Relaxed structures: In2STe2

In In2STe2, every In atom was replaced by Al or Sb. Each began in the structure of In2STe2, and the atoms and the lattice relaxed within its symmetry.

In2STe2 (Imm2), relaxed in r2SCAN (VASP):
{"group": "Imm2", "cell": {"a": 4.392, "b": 12.794, "c": 6.053}, "sites": [["In", "4d", 0, 0.1512, 0.9996], ["S", "2a", 0, 0, 0.7593], ["Te", "4d", 0, 0.3508, 0.8004]]}

In2STe2 (Imm2), relaxed in PBEsol (VASP):
{"group": "Imm2", "cell": {"a": 4.349, "b": 12.601, "c": 5.848}, "sites": [["In", "4d", 0, 0.1509, 0.9979], ["S", "2a", 0, 0, 0.7413], ["Te", "4d", 0, 0.3565, 0.8111]]}

In2STe2 (Imm2), relaxed in WC (GPAW):
{"group": "Imm2", "cell": {"a": 4.336, "b": 12.57, "c": 5.791}, "sites": [["In", "4d", 0, 0.151, 0.0024], ["S", "2a", 0, 0, 0.2627], ["Te", "4d", 0, 0.3574, 0.1867]]}

In2STe2 (Imm2), relaxed in mBEEF (VASP):
{"group": "Imm2", "cell": {"a": 4.42, "b": 12.829, "c": 6.268}, "sites": [["In", "4d", 0, 0.1518, 0.9967], ["S", "2a", 0, 0, 0.224], ["Te", "4d", 0, 0.3456, 0.2117]]}

In2STe2 (Imm2), relaxed in TPSS (VASP):
{"group": "Imm2", "cell": {"a": 4.417, "b": 12.805, "c": 6.137}, "sites": [["In", "4d", 0, 0.1517, 0.9999], ["S", "2a", 0, 0, 0.2404], ["Te", "4d", 0, 0.352, 0.2003]]}

In2STe2 (Imm2), relaxed in BLYP (SIESTA):
{"group": "Imm2", "cell": {"a": 4.547, "b": 13.114, "c": 6.466}, "sites": [["In", "4d", 0, 0.153, 0.9984], ["S", "2a", 0, 0, 0.2274], ["Te", "4d", 0, 0.3498, 0.2083]]}

Al2STe2 (Imm2), relaxed in WC (GPAW):
{"group": "Imm2", "cell": {"a": 4.107, "b": 11.955, "c": 5.76}, "sites": [["Al", "4d", 0, 0.1487, 0.0001], ["S", "2a", 0, 0, 0.2274], ["Te", "4d", 0, 0.3464, 0.2065]]}

Al2STe2 (Imm2), relaxed in mBEEF (VASP):
{"group": "Imm2", "cell": {"a": 4.162, "b": 12.091, "c": 6.062}, "sites": [["Al", "4d", 0, 0.1509, 0.0033], ["S", "2a", 0, 0, 0.8044], ["Te", "4d", 0, 0.3371, 0.7741]]}

Al2STe2 (Imm2), relaxed in TPSS (VASP):
{"group": "Imm2", "cell": {"a": 4.156, "b": 12.09, "c": 5.985}, "sites": [["Al", "4d", 0, 0.1498, 0.9985], ["S", "2a", 0, 0, 0.209], ["Te", "4d", 0, 0.3417, 0.2174]]}

Al2STe2 (Imm2), relaxed in BLYP (SIESTA):
{"group": "Imm2", "cell": {"a": 4.271, "b": 12.361, "c": 6.206}, "sites": [["Al", "4d", 0, 0.1514, 0.0027], ["S", "2a", 0, 0, 0.8014], ["Te", "4d", 0, 0.3392, 0.7761]]}

Sb2STe2 (Imm2), held on the lattice of In2STe2, relaxed in r2SCAN (VASP):
{"group": "Imm2", "cell": {"a": 4.395, "b": 12.794, "c": 6.051}, "sites": [["S", "2a", 0, 0, 0.2835], ["Sb", "4d", 0, 0.1459, 0.0064], ["Te", "4d", 0, 0.3715, 0.1723]]}

Sb2STe2 (Imm2), held on the lattice of In2STe2, relaxed in PBEsol (VASP):
{"group": "Imm2", "cell": {"a": 4.352, "b": 12.601, "c": 5.845}, "sites": [["S", "2a", 0, 0, 0.3172], ["Sb", "4d", 0, 0.1426, 0.0066], ["Te", "4d", 0, 0.3731, 0.1552]]}

Sb2STe2 (Imm2), held on the lattice of In2STe2, relaxed in TPSS (VASP):
{"group": "Imm2", "cell": {"a": 4.419, "b": 12.806, "c": 6.136}, "sites": [["S", "2a", 0, 0, 0.2906], ["Sb", "4d", 0, 0.1433, 0.005], ["Te", "4d", 0, 0.37, 0.1701]]}

Sb2STe2 (Imm2), held on the lattice of In2STe2, relaxed in BLYP (SIESTA):
{"group": "Imm2", "cell": {"a": 4.549, "b": 13.116, "c": 6.466}, "sites": [["S", "2a", 0, 0, 0.7282], ["Sb", "4d", 0, 0.1466, 0.997], ["Te", "4d", 0, 0.3686, 0.8185]]}
